Relaxed structures from a DFT study of an O vacancy near the interface of amorphous HfO2 on amorphous In3GaZn2O8

They can include metastable forms and reference structures, such as a clean host or a free molecule. Learned potentials proposed many of the starting structures, and made any amorphous part.

A reaction's end (Ga10H2Hf40In30O159Zn20), relaxed in HSE06:
261
Lattice="11 0 0 0 11 0 0 0 26.6804" pbc="T T T"
O 4.338 5.786 0.319
In 1.716 9.244 0.261
O 5.038 0.034 0.526
Ga 0.831 4.077 0.75
O 3.48 8.293 0.709
O 10.506 5.394 0.909
In 9.641 1.824 0.954
Zn 5.069 1.89 1.11
O 0.409 7.785 1.108
O 7.035 5.314 1.424
Zn 6.902 7.401 1.416
O 7.426 9.68 1.463
O 8.856 7.363 1.552
In 9.609 9.404 1.79
In 1.906 0.946 1.926
O 0.603 2.588 1.906
O 0.697 10.217 1.891
O 1.94 5.071 1.958
In 4.848 9.53 1.96
In 3.661 6.534 2.101
Zn 7.216 0.416 2.314
O 3.562 2.158 2.437
Zn 5.943 4.141 2.446
In 8.9 5.282 2.352
Ga 0.735 6.466 2.397
O 9.234 0.417 2.481
O 6.455 2.296 2.505
O 5.379 7.637 2.75
O 9.181 3.221 2.772
O 3.107 10.415 2.921
Zn 3.026 3.828 3.271
O 2.118 7.373 3.255
O 4.607 5.05 3.437
O 10.491 5.997 3.649
O 5.76 10.717 3.55
In 1.518 9.261 3.694
Zn 4.195 0.848 3.859
O 10.245 9.112 3.88
Zn 7.771 2.457 3.97
In 0.006 3.353 4.01
O 7.897 5.645 4.239
O 0.652 1.289 4.32
In 9.93 0.127 4.532
In 5.755 6.601 4.66
In 9.223 7.405 4.671
O 1.848 4.015 4.751
O 7.997 0.695 4.939
O 7.265 8.12 4.86
In 6.615 9.955 5.33
O 3.453 1.318 5.518
O 9.807 3.695 5.644
O 7.067 3.115 5.679
O 3.814 6.923 5.667
O 1.822 9.313 5.741
Ga 8.094 4.672 5.854
In 2.593 5.274 6.222
In 1.514 1.099 6.271
O 6.318 5.535 6.343
O 4.723 9.717 6.326
O 10.626 0.028 6.542
O 9.893 7.921 6.55
Ga 3.328 8.482 6.516
Ga 4.246 0.412 6.929
Zn 5.508 3.612 6.876
In 7.618 1.449 6.953
Zn 0.301 9.171 6.994
O 7.429 10.386 7.202
O 5.558 1.587 7.397
O 3.834 4.277 7.489
O 8.811 5.31 7.458
O 1.024 5.502 7.502
In 10.574 3.97 7.677
O 2.723 0.271 7.92
O 0.843 2.239 7.935
Ga 9.146 7.042 7.942
O 9.073 2.324 8.07
Zn 6.352 6.073 8.16
O 2.786 8.11 8.239
In 10.292 0.596 8.588
O 7.533 7.577 8.721
O 6.331 4.095 8.8
O 0.463 9.779 8.878
Zn 1.476 6.706 9.006
In 7.035 9.684 9.086
O 10.408 7.026 9.283
Zn 5.42 1.349 9.418
Zn 2.114 1.935 9.386
In 4.305 4.474 9.536
In 2.603 9.774 9.538
O 5.026 10.414 9.568
O 7.286 1.3 9.738
O 9.03 10.075 9.748
In 8.026 3.397 9.754
O 10.05 4.237 9.8
O 5.253 6.436 9.797
O 3.968 2.467 9.89
O 2.662 5.631 10.29
Ga 10.492 8.809 10.264
O 10.401 1.248 10.54
O 2.307 0.444 10.748
O 1.309 8.032 10.715
Ga 9.812 5.912 10.777
In 6.995 7.074 10.946
O 8.015 5.306 11.112
O 1.644 2.951 11.249
In 3.783 7.151 11.168
O 6.655 9.089 11.151
In 8.508 0.627 11.26
O 9.169 7.678 11.317
O 3.575 9.133 11.508
Ga 5.159 10.126 11.525
In 10.586 3.07 11.641
Zn 0.738 0.402 11.84
O 8.474 2.787 11.802
In 3.569 1.914 11.935
O 10.794 9.696 12.094
O 5.425 0.874 12.229
O 4.124 4.037 12.166
In 2.113 4.745 12.181
O 10.897 5.248 12.167
O 5.411 6.736 12.51
In 1.288 8.312 12.786
Zn 7.764 4.318 12.928
O 8.058 10.706 13.024
In 9.102 8.802 13.072
O 10.792 1.494 13.175
Ga 5.381 4.944 13.183
O 2.572 6.598 13.184
H 7.646 2.126 13.504
O 2.612 0.998 13.576
O 5.193 9.835 13.65
O 10.67 7.484 13.865
Zn 5.849 8.016 13.943
O 1.189 3.907 13.964
O 7.716 7.768 14.108
Hf 6.373 0.375 14.216
H 7.587 2.228 14.258
Hf 10.926 5.56 14.338
Zn 3.366 10.344 14.314
O 9.116 4.593 14.369
O 2.236 8.745 14.649
Zn 9.777 0.674 14.729
Hf 1.167 1.997 14.685
O 4.425 5.24 14.893
O 5.222 1.973 15.07
Hf 3.144 6.935 15.263
O 8.081 0.29 15.446
O 0.497 10.935 15.403
Zn 8.277 6.71 15.549
O 4.879 7.938 15.649
O 10.401 2.418 15.657
Hf 5.726 3.902 15.812
O 1.485 5.892 15.784
O 2.467 2.386 16.22
O 9.992 5.928 16.227
O 5.806 10.77 16.168
O 7.466 2.772 16.321
O 3.111 10.715 16.282
Hf 9.22 3.858 16.405
O 6.949 5.405 16.356
Hf 1.382 9.703 16.674
Hf 4.322 1.203 16.826
O 7.626 7.909 17.062
O 2.467 7.804 17.24
Hf 5.794 8.914 17.172
Hf 7.779 0.903 17.323
O 4.668 3.43 17.353
O 10.783 8.273 17.37
O 0.12 4.1 17.579
Hf 0.648 6.404 17.61
O 9.469 10.676 17.689
Hf 1.985 3.307 17.904
O 9.227 2.071 18.245
O 8.618 4.641 18.196
O 5.931 1.274 18.309
Hf 7.077 6.014 18.333
Hf 9.035 8.798 18.333
O 5.3 7.378 18.407
O 4.488 9.875 18.511
O 7.204 10.016 18.491
O 1.29 10.656 18.472
O 3.365 1.891 18.657
O 2.173 5.172 18.691
O 0.891 2.12 19.114
Hf 10.482 0.556 19.233
O 5.977 4.804 19.32
Hf 10.037 3.674 19.419
Hf 3.616 8.134 19.384
Hf 5.248 2.987 19.468
O 10.685 5.88 19.485
O 8.334 7.178 19.489
O 1.515 7.723 19.749
O 10.014 9.471 19.995
Hf 5.883 10.675 20.013
Hf 2.498 0.673 20.074
O 6.831 2.449 20.519
Hf 1.527 5.781 20.621
O 3.628 6.541 20.639
O 4.518 1.029 20.71
O 9.834 1.942 20.699
O 8.711 4.502 20.716
O 2.72 9.718 20.737
O 5.064 9.014 20.895
O 0.639 0.184 20.996
O 0.486 3.992 21.012
Hf 9.303 6.342 21.124
O 4.301 3.683 21.155
Hf 0.709 9.074 21.185
O 7.32 10.618 21.355
O 2.304 1.923 21.702
O 0.108 6.98 21.869
Hf 7.492 3.502 22.007
Hf 0.323 2.151 22.069
O 8.056 7.607 22.094
Hf 4.387 5.495 22.23
O 6.406 5.216 22.387
O 2.253 5.636 22.523
Hf 3.901 9.145 22.592
Hf 4.154 2.146 22.654
Hf 8.216 9.523 22.653
O 1.965 8.563 22.815
O 10.231 9.402 22.791
O 4.214 0.039 23.114
O 8.853 5.349 23.063
O 6.194 2.363 23.256
O 8.895 2.618 23.277
O 4.788 7.375 23.261
O 4.035 4.049 23.636
O 0.6 0.683 23.712
O 0.424 3.253 23.807
Hf 7.271 6.588 23.795
Hf 1.352 6.867 23.814
O 8.62 10.914 24.234
O 7.285 8.648 24.252
Hf 9.718 4.219 24.549
O 3.208 1.824 24.554
Hf 7.541 1.704 24.67
Hf 10.517 10.253 24.68
O 3.752 9.21 24.839
O 6.14 0.198 24.939
O 10.938 5.915 24.899
O 5.763 5.814 24.997
O 2.815 6.313 25.033
O 0.594 8.512 25.233
Hf 4.131 0.123 25.264
Hf 1.168 1.907 25.252
O 8.033 3.515 25.473
O 8.428 6.248 25.467
Hf 3.848 4.347 25.602
Hf 4.495 7.402 25.586
Hf 7.306 9.9 26.069
O 10.85 0.577 26.182
O 10.593 3.126 26.202
O 9.304 9.157 26.207
O 2.16 3.518 26.271
Zn 6.758 4.691 26.304
O 5.263 3.198 26.404
Hf 10.033 7.117 26.357
O 2.379 0.298 26.5
O 6.053 8.311 26.544
O 7.965 0.969 26.616

A reaction's end (Ga10H2Hf40In30O159Zn20), relaxed in HSE06:
261
Lattice="11 0 0 0 11 0 0 0 26.6804" pbc="T T T"
O 4.336 5.801 0.319
In 1.716 9.26 0.26
O 5.043 0.044 0.526
Ga 0.827 4.093 0.746
O 3.477 8.306 0.711
O 10.502 5.408 0.902
In 9.636 1.84 0.955
Zn 5.073 1.903 1.107
O 0.41 7.798 1.105
O 7.032 5.328 1.423
Zn 6.904 7.416 1.415
O 7.426 9.69 1.463
O 8.858 7.376 1.553
In 9.61 9.416 1.789
In 1.9 0.956 1.937
O 0.603 2.605 1.903
O 1.94 5.087 1.949
O 0.699 10.227 1.891
In 4.849 9.541 1.959
In 3.661 6.546 2.101
Zn 7.218 0.426 2.314
In 8.9 5.291 2.345
O 3.562 2.166 2.43
Ga 0.736 6.479 2.392
O 9.236 0.427 2.479
O 6.451 2.305 2.509
Zn 5.948 4.152 2.45
O 5.379 7.647 2.745
O 9.176 3.227 2.759
O 3.109 10.425 2.921
Zn 3.028 3.837 3.253
O 2.118 7.38 3.257
O 4.605 5.059 3.432
O 5.765 10.725 3.548
O 10.493 6.002 3.641
In 1.524 9.27 3.695
Zn 4.206 0.86 3.849
O 10.253 9.119 3.877
Zn 7.776 2.46 3.97
In 0.007 3.359 3.991
O 7.899 5.649 4.229
O 0.658 1.289 4.301
In 9.931 0.133 4.527
O 1.847 4.019 4.729
In 5.763 6.614 4.65
In 9.227 7.409 4.662
O 7.274 8.132 4.836
O 8.003 0.704 4.94
In 6.627 9.963 5.326
O 3.463 1.317 5.51
O 9.812 3.711 5.623
O 3.822 6.936 5.65
O 7.075 3.116 5.676
O 1.835 9.314 5.742
Ga 8.092 4.678 5.847
In 1.526 1.101 6.25
In 2.595 5.293 6.182
O 6.319 5.544 6.326
O 4.735 9.719 6.321
O 10.644 0.021 6.526
O 9.897 7.914 6.54
Ga 3.342 8.485 6.516
Zn 5.501 3.605 6.839
Ga 4.257 0.411 6.924
In 7.617 1.449 6.969
Zn 0.308 9.158 6.982
O 7.446 10.383 7.193
O 5.559 1.586 7.391
O 3.816 4.262 7.438
O 8.808 5.307 7.456
O 1.031 5.531 7.464
In 10.604 3.976 7.638
O 2.731 0.275 7.912
O 0.867 2.244 7.904
Ga 9.144 7.045 7.936
O 9.1 2.331 8.046
Zn 6.378 6.067 8.15
O 2.818 8.104 8.243
In 10.305 0.581 8.561
O 6.312 4.082 8.735
O 7.527 7.591 8.691
O 0.478 9.758 8.864
Zn 1.47 6.707 8.987
In 7.034 9.686 9.079
Zn 2.158 1.914 9.338
O 10.407 7.03 9.277
Zn 5.442 1.352 9.43
In 4.298 4.479 9.471
In 2.614 9.779 9.526
O 5.029 10.411 9.558
O 7.316 1.278 9.677
In 8.042 3.449 9.68
O 10.134 4.238 9.744
O 9.04 10.052 9.735
O 5.257 6.423 9.791
O 3.993 2.483 9.88
O 2.674 5.626 10.268
Ga 10.498 8.796 10.255
O 10.46 1.186 10.508
O 2.323 0.447 10.734
O 1.33 8.008 10.701
Ga 9.794 5.888 10.756
O 8.011 5.292 10.911
In 7.021 7.057 10.932
In 3.786 7.18 11.1
O 6.648 9.07 11.15
In 8.526 0.614 11.226
O 1.703 2.965 11.211
O 9.178 7.663 11.328
In 10.658 3.047 11.502
O 3.578 9.14 11.508
Ga 5.166 10.137 11.528
O 8.571 2.749 11.639
Zn 0.765 0.38 11.855
In 3.567 1.907 11.918
O 10.822 9.676 12.089
O 5.425 0.902 12.166
O 4.107 4.035 12.21
In 2.081 4.769 12.151
O 10.882 5.221 12.159
O 5.429 6.768 12.522
In 1.304 8.282 12.771
O 8.112 10.723 13.023
O 10.802 1.537 13.14
In 9.118 8.798 13.07
O 2.636 6.595 13.169
Zn 7.998 3.524 13.256
Ga 5.065 5.13 13.267
O 2.591 1.001 13.559
O 5.207 9.912 13.629
H 6.467 4.419 13.717
H 7.232 2.2 13.787
O 10.687 7.453 13.852
Zn 5.871 8.116 13.934
O 1.211 3.924 13.963
O 7.722 7.79 14.121
Hf 6.414 0.486 14.212
Hf 10.908 5.532 14.34
Zn 3.38 10.366 14.301
O 9.1 4.545 14.421
O 2.221 8.769 14.632
Zn 9.746 0.718 14.652
Hf 1.16 2.013 14.68
O 4.366 5.275 14.989
O 5.144 2 15.119
Hf 3.108 7.011 15.316
O 8.084 0.354 15.446
O 0.467 10.956 15.387
O 10.401 2.439 15.649
Zn 8.255 6.719 15.56
O 4.875 7.988 15.635
O 1.456 5.913 15.774
Hf 5.709 3.883 15.866
O 2.442 2.383 16.238
O 9.966 5.924 16.224
O 5.83 10.818 16.191
O 3.1 10.709 16.272
O 7.424 2.799 16.413
O 6.922 5.424 16.361
Hf 9.214 3.846 16.457
Hf 1.345 9.74 16.668
Hf 4.299 1.189 16.855
O 7.614 7.932 17.068
O 2.441 7.828 17.222
Hf 5.789 8.949 17.171
Hf 7.761 0.914 17.33
O 4.631 3.458 17.394
O 10.763 8.287 17.368
O 0.115 4.12 17.592
Hf 0.621 6.411 17.6
O 9.455 10.698 17.702
Hf 1.989 3.325 17.913
O 9.236 2.105 18.236
O 8.613 4.678 18.223
O 5.917 1.289 18.342
Hf 7.063 6.039 18.337
Hf 9.023 8.818 18.344
O 5.284 7.412 18.404
O 4.475 9.914 18.508
O 7.194 10.031 18.506
O 1.273 10.687 18.466
O 3.353 1.903 18.674
O 2.159 5.203 18.685
O 0.887 2.148 19.131
Hf 10.475 0.583 19.234
O 5.97 4.828 19.328
Hf 10.037 3.699 19.438
Hf 3.621 8.169 19.406
Hf 5.241 3.008 19.485
O 10.679 5.909 19.491
O 8.321 7.203 19.498
O 1.52 7.757 19.759
O 10.008 9.49 20.002
Hf 5.875 10.706 20.019
Hf 2.486 0.701 20.093
O 6.829 2.475 20.533
Hf 1.524 5.811 20.619
O 3.628 6.562 20.64
O 4.509 1.056 20.728
O 9.823 1.967 20.703
O 8.711 4.525 20.733
O 2.712 9.75 20.75
O 5.048 9.035 20.893
O 0.626 0.209 21.001
O 0.482 4.019 21.021
Hf 9.297 6.369 21.129
O 4.289 3.706 21.163
Hf 0.701 9.098 21.192
O 7.306 10.641 21.365
O 2.294 1.946 21.719
O 0.103 7.005 21.872
Hf 7.489 3.527 22.019
Hf 0.312 2.174 22.079
O 8.048 7.63 22.101
Hf 4.381 5.519 22.236
O 6.4 5.24 22.391
O 2.249 5.662 22.522
Hf 3.892 9.168 22.603
Hf 4.15 2.169 22.663
Hf 8.209 9.546 22.658
O 1.959 8.586 22.822
O 10.224 9.423 22.796
O 4.209 0.06 23.122
O 8.847 5.372 23.072
O 6.189 2.387 23.265
O 8.896 2.638 23.282
O 4.782 7.399 23.265
O 4.028 4.072 23.639
O 0.593 0.704 23.716
O 0.422 3.275 23.813
Hf 7.267 6.61 23.801
Hf 1.347 6.887 23.817
O 8.616 10.935 24.239
O 7.28 8.67 24.256
O 3.207 1.845 24.561
Hf 9.715 4.237 24.554
Hf 7.537 1.723 24.676
Hf 10.511 10.271 24.686
O 3.745 9.229 24.845
O 6.137 0.217 24.94
O 10.933 5.934 24.899
O 5.757 5.832 24.997
O 2.81 6.331 25.035
O 0.59 8.53 25.234
Hf 4.129 0.142 25.27
Hf 1.166 1.923 25.257
O 8.03 3.534 25.479
O 8.421 6.27 25.473
Hf 3.845 4.362 25.606
Hf 4.49 7.419 25.589
Hf 7.3 9.918 26.073
O 10.848 0.592 26.188
O 10.589 3.139 26.202
O 9.3 9.175 26.208
O 2.156 3.536 26.27
Zn 6.752 4.709 26.304
O 5.261 3.211 26.402
Hf 10.03 7.135 26.357
O 2.377 0.316 26.503
O 6.049 8.326 26.546
O 7.957 0.986 26.621
